Relaxed structures: amorphous Co77P23

A learned potential made each cell by melting and quenching, and DFT then relaxed it at 0 K.

A cell of the glass, with its volume free (Co77P23), relaxed in r2SCAN:
100
Lattice="10.2832 0 0 0 10.2832 0 0 0 10.2832" pbc="T T T"
Co 10.031 5.346 0.106
P 6.909 5.994 0.076
P 2.983 10.246 0.108
Co 4.567 6.51 0.187
P 0.279 7.598 0.258
Co 2.348 2.055 0.358
P 10.188 0.534 0.528
Co 2.093 6.216 0.451
Co 8.016 4.041 0.664
Co 10.229 2.718 0.936
Co 4.435 8.859 0.953
P 6.813 9.511 0.96
Co 1.192 9.164 1.442
P 6.669 2.666 1.614
Co 4.447 3.092 1.57
Co 8.969 8.611 1.558
Co 1.755 4.333 1.727
Co 8.325 6.264 1.734
Co 8.359 0.789 1.758
Co 6.09 7.474 1.808
Co 5.672 0.733 1.98
Co 6.048 4.98 2.034
P 3.811 5.272 1.97
P 9.823 4.565 2.145
Co 3.139 0.342 2.247
Co 0.483 6.772 2.332
Co 2.963 7.452 2.343
Co 0.687 0.98 2.545
P 2.363 2.394 2.505
Co 8.339 3.148 3.033
Co 7.11 9.154 3.24
Co 4.578 8.939 3.405
P 8.981 7.588 3.521
Co 5.777 2.765 3.634
Co 0.554 3.258 3.683
Co 1.835 9.33 3.734
Co 9.702 9.635 3.713
Co 3.453 3.761 3.767
Co 7.053 6.658 3.766
Co 7.37 1.064 3.913
Co 4.594 6.229 3.865
P 4.577 0.85 3.959
Co 9.271 5.441 4.019
Co 1.765 5.599 3.995
P 9.502 1.539 4.134
P 7.075 4.594 4.092
Co 2.363 1.386 4.457
Co 2.777 7.604 4.851
Co 0.398 7.555 5.019
P 5.759 7.898 4.962
Co 8.075 8.328 5.434
Co 5.94 10.095 5.387
Co 5.53 4.249 5.523
P 0.241 4.474 5.505
P 3.515 5.115 5.473
Co 8.58 0.346 5.819
Co 4.329 2.108 5.829
Co 3.422 9.756 5.788
Co 0.871 9.95 5.818
Co 6.762 2.096 5.897
Co 2.169 3.478 5.948
Co 8.293 4.004 5.888
Co 0.029 2.183 6.111
Co 6.957 6.101 6.195
Co 1.711 5.892 6.523
Co 9.43 6.198 6.529
Co 4.299 6.834 6.493
P 2.052 1.372 6.655
Co 6.129 8.353 7.056
Co 1.977 8.207 7.167
Co 9.752 8.551 7.228
P 4.959 0.027 7.391
P 6.502 3.989 7.433
Co 4.15 4.377 7.542
Co 0.022 4.195 7.637
Co 8.351 2.388 7.68
P 7.918 7.403 7.695
Co 7.143 0.188 7.818
P 9.424 0.416 7.81
Co 5.538 2.132 8.041
Co 2.743 0.012 8.226
Co 2.936 2.559 8.255
Co 5.688 6.168 8.307
Co 8.087 5.073 8.487
Co 3.036 6.22 8.524
Co 0.638 6.655 8.514
Co 4.282 8.278 8.496
Co 0.569 1.813 8.766
Co 0.522 9.492 9.125
P 9.255 3.318 9.386
Co 1.416 4.077 9.41
Co 5.196 0.19 9.591
Co 6.353 8.172 9.592
Co 5.866 4.079 9.683
Co 8.635 7.246 9.681
Co 2.404 8.229 9.742
Co 8.408 9.743 9.715
Co 7.298 1.727 9.938
P 4.452 2.233 9.896
Co 3.523 4.388 9.989

A cell of the glass, with its volume free (Co77P23), relaxed in r2SCAN:
100
Lattice="10.2926 0 0 0 10.2926 0 0 0 10.2926" pbc="T T T"
Co 5.19 1.505 0
Co 2.933 2.608 0.022
P 3.17 0.421 0.202
Co 9.134 4.369 0.163
Co 2.99 5.558 0.348
Co 0.198 2.384 0.566
Co 3.502 8.575 0.594
Co 1.144 9.732 0.584
Co 0.648 5.962 1.046
Co 4.828 3.899 1.259
Co 6.762 10.195 1.257
Co 9.26 0.297 1.388
Co 4.82 6.53 1.54
Co 8.011 2.811 1.632
Co 1.943 3.889 1.645
Co 6.909 5.17 1.648
P 1.672 7.818 1.633
Co 7.286 7.683 1.783
Co 9.761 8.177 1.82
P 8.903 6.103 1.942
Co 2.05 1.439 1.972
P 5.843 1.843 2.025
P 5.308 8.59 1.951
Co 4.336 0.191 2.073
Co 9.967 4.122 2.463
P 10.192 1.807 2.656
Co 2.682 5.939 2.802
Co 3.303 8.283 2.962
Co 7.685 1.008 3.205
P 4.764 5.128 3.167
Co 0.923 9.802 3.173
P 8.918 9.476 3.422
Co 6.347 3.394 3.466
Co 3.527 3.27 3.558
Co 0.187 6.328 3.568
P 3.121 0.826 3.746
Co 6.108 6.79 3.734
P 1.537 4.431 3.81
Co 6.446 9.34 3.772
Co 8.055 5.16 3.877
Co 8.766 2.788 4.05
Co 8.331 7.472 3.968
Co 5.373 1.237 4.132
Co 1.302 1.949 4.349
P 2.16 8.108 4.778
Co 3.944 6.862 4.958
Co 3.995 9.502 4.982
Co 9.644 0.604 5.077
Co 10.091 4.3 5.092
Co 0.012 8.35 5.123
Co 5.47 4.888 5.204
Co 1.64 6.098 5.545
P 5.672 8.09 5.547
Co 7.402 1.424 5.607
Co 1.688 10.125 5.64
Co 3.536 1.771 5.706
P 5.609 2.754 5.811
Co 2.089 3.664 5.764
Co 7.972 9.042 5.801
Co 7.679 4.042 5.863
Co 9.384 6.299 5.917
Co 7.129 6.507 6.112
Co 5.746 0.009 6.34
P 9.335 2.533 6.329
P 3.63 5.063 6.325
Co 1.023 1.724 6.881
P 3.46 0.137 7.039
Co 2.96 8.191 7.043
Co 10.019 9.692 7.062
Co 0.526 4.732 7.308
Co 4.873 6.631 7.258
Co 0.714 7.333 7.378
Co 5.75 4.309 7.567
Co 7.912 0.281 7.734
Co 6.44 8.543 7.671
Co 5.118 1.804 7.762
Co 7.499 2.636 7.783
Co 8.672 7.767 7.797
Co 2.977 3.355 7.869
Co 8.395 5.051 8.026
Co 2.58 5.857 8.081
P 6.773 6.44 8.42
Co 1.814 9.978 8.446
Co 9.641 2.951 8.579
Co 4.348 9.707 8.816
P 1.405 2.021 8.963
P 0.008 5.972 9.108
P 3.882 7.471 9.058
P 10.252 8.769 9.143
Co 9.93 0.636 9.181
P 4.683 3.432 9.323
P 6.388 10.218 9.306
Co 1.277 4.262 9.601
Co 1.657 7.513 9.616
Co 5.204 5.615 9.679
Co 6.939 3.832 9.827
Co 7.917 1.572 9.938
Co 8.293 9.11 9.982
Co 8.265 6.649 10.076
Co 5.927 8.023 10.052

A cell of the glass, with its volume free (Co77P23), relaxed in r2SCAN:
100
Lattice="10.2906 0 0 0 10.2906 0 0 0 10.2906" pbc="T T T"
Co 0.185 2.084 0.028
Co 8.345 0.246 0.101
Co 7.49 4.212 0.167
Co 5.099 5.106 0.209
Co 8.946 6.332 0.208
Co 2.808 8.194 0.176
Co 7.075 8.338 0.247
Co 1.774 0.065 0.34
P 5.046 9.207 0.337
Co 4.243 0.986 0.409
P 6.267 2.2 0.655
P 9.588 3.978 0.827
Co 9.732 8.743 0.862
Co 1.956 3.848 1.041
P 1.05 7.149 1.267
Co 4.778 7.252 1.363
Co 8.375 2.054 1.524
Co 4.302 3.148 1.455
Co 6.397 0.25 1.611
Co 6.868 6.195 1.584
P 10.25 0.572 1.694
P 8.135 7.87 2.119
Co 3.814 9.552 2.12
Co 2.282 1.5 2.172
Co 3.663 5.394 2.214
Co 0.357 5.298 2.263
Co 1.543 9.073 2.395
P 5.768 4.571 2.476
Co 8.155 4.299 2.61
Co 0.214 2.835 2.653
Co 6.378 2.546 2.862
Co 6.18 8.44 2.873
Co 8.541 9.967 2.85
Co 9.97 7.614 3.123
Co 4.456 1.338 3.199
P 2.21 4.202 3.204
P 3.788 7.608 3.279
Co 1.885 6.685 3.591
Co 5.451 6.23 3.837
P 6.34 0.154 3.862
Co 0.392 0.665 3.89
Co 8.384 2.073 3.938
P 9.357 5.472 3.969
P 2.568 0.363 4.136
Co 7.707 6.808 4.122
Co 4.46 3.674 4.185
Co 4.404 9.408 4.531
Co 2.072 2.529 4.6
P 9.65 9.139 4.708
Co 1.553 8.784 4.819
Co 6.969 4.254 4.92
Co 0.854 4.731 4.85
P 10.198 2.606 4.971
Co 6.294 1.958 5.202
Co 7.944 0.18 5.35
Co 3.742 7.164 5.441
Co 6.346 8.34 5.41
Co 9.908 6.924 5.507
Co 4.034 1.329 5.565
P 5.019 5.349 5.772
P 1.741 6.656 5.899
Co 9.026 4.815 6.314
Co 10.223 0.321 6.426
Co 8.513 2.402 6.502
Co 2.925 4.868 6.515
Co 6.998 6.304 6.464
Co 8.462 8.468 6.503
Co 2.937 9.68 6.569
Co 4.953 3.369 6.674
P 2.796 2.636 6.759
Co 5.722 10.246 6.764
Co 0.729 3.234 6.87
P 4.758 8.196 7.04
Co 0.593 8.343 7.129
P 6.476 1.908 7.456
Co 0.795 5.608 7.636
Co 7.114 4.268 7.683
Co 8.1 0.188 7.797
Co 2.877 7.24 7.924
Co 8.929 6.541 7.969
Co 4.193 1.479 8.088
Co 4.802 5.336 8.126
Co 6.74 8.325 8.058
P 9.91 1.805 8.173
Co 1.772 1.347 8.317
Co 9.347 4.155 8.634
P 1.971 9.315 8.614
Co 4.117 9.501 8.682
Co 2.913 3.878 8.787
P 8.773 8.516 9.043
Co 10.276 10.071 8.993
Co 7.957 2.267 9.189
Co 5.477 3.165 9.154
Co 6.909 6.088 9.203
Co 6.189 0.461 9.299
Co 4.943 7.312 9.324
Co 0.626 7.55 9.327
Co 0.75 5.262 9.998
Co 2.985 5.926 10.013
P 2.557 2.175 10.189

A cell of the glass, with its volume free (Co77P23), relaxed in r2SCAN:
100
Lattice="10.2933 0 0 0 10.2933 0 0 0 10.2933" pbc="T T T"
Co 3.336 3.396 0.112
Co 0.252 9.442 0.2
P 1.067 3.562 0.305
P 3.829 1.317 0.37
Co 8.999 3.106 0.634
Co 2.994 9.105 0.733
Co 6.598 6.906 0.835
P 9.228 7.517 0.752
Co 1.428 7.282 0.889
Co 8.059 9.435 0.941
Co 1.747 1.435 1.015
Co 10.154 5.312 0.963
Co 5.394 8.89 1.227
Co 4.019 6.865 1.338
Co 5.32 2.489 1.51
P 4.45 4.652 1.733
Co 2.17 5.133 1.66
Co 6.717 4.584 1.754
Co 9.807 0.814 1.949
P 6.387 0.384 1.984
Co 8.34 6.262 2.287
Co 1.398 9.647 2.292
Co 3.76 0.481 2.437
Co 7.498 2.338 2.415
Co 3.145 2.983 2.508
Co 0.691 3.198 2.466
Co 9.626 8.483 2.753
Co 8.94 4.096 2.923
Co 2.175 7.37 3.04
Co 7.031 8.344 2.968
Co 5.7 6.463 3.077
Co 4.207 8.526 3.247
Co 7.988 0.184 3.52
Co 1.779 1.333 3.65
Co 0.663 5.522 3.558
Co 3.497 5.514 3.71
P 9.57 1.878 3.843
Co 5.338 3.736 3.756
Co 5.718 1.129 3.896
Co 7.309 5.066 4.179
P 9.118 6.633 4.234
P 2.043 9.339 4.341
P 3.735 2.209 4.448
Co 2.066 3.685 4.57
Co 10.278 10.178 4.559
Co 7.508 2.651 4.721
Co 10.114 3.661 5.021
Co 0.644 7.737 4.987
Co 8.414 8.594 4.97
Co 5.781 8.739 4.956
Co 3.703 0.138 5.138
P 2.052 5.856 5.371
Co 5.304 6.114 5.412
Co 3.261 7.724 5.474
Co 7.11 0.317 5.783
P 6.27 4.236 5.949
Co 7.77 6.508 5.947
Co 9.209 1.658 6.048
Co 3.967 4.139 5.98
Co 1.454 1.689 6.053
Co 5.291 2.098 6.057
Co 10.144 5.716 6.145
P 9.192 9.909 6.543
Co 1.436 9.549 6.576
Co 8.332 4.119 6.766
P 5.038 7.761 6.876
Co 1.652 4.354 6.956
Co 9.688 7.931 7.129
Co 7.104 8.434 7.08
P 3.162 0.505 7.216
Co 5.25 10.106 7.186
Co 1.622 6.898 7.32
P 10.266 2.906 7.365
Co 3.92 5.994 7.733
P 6.387 1.601 7.897
Co 6.478 6.026 7.874
P 8.731 6.062 7.922
Co 5.787 3.689 7.995
Co 3.293 8.572 8.031
Co 10.273 0.722 8.209
P 3.535 3.885 8.242
Co 7.87 0.105 8.258
Co 4.227 1.825 8.497
Co 8.314 2.511 8.597
P 1.023 8.713 8.565
Co 1.692 2.603 8.72
Co 10.052 4.442 8.841
Co 2.163 0.25 9.156
Co 5.237 7.56 9.246
Co 7.931 7.671 9.235
Co 1.983 5.269 9.324
Co 0.021 6.903 9.275
Co 4.605 9.986 9.525
P 3.103 7.061 9.621
P 6.602 9.282 9.563
Co 5.267 5.195 9.969
Co 7.976 5.274 9.983
P 9.125 0.923 10.101
P 6.759 3.414 10.111
Co 6.891 1.212 10.29
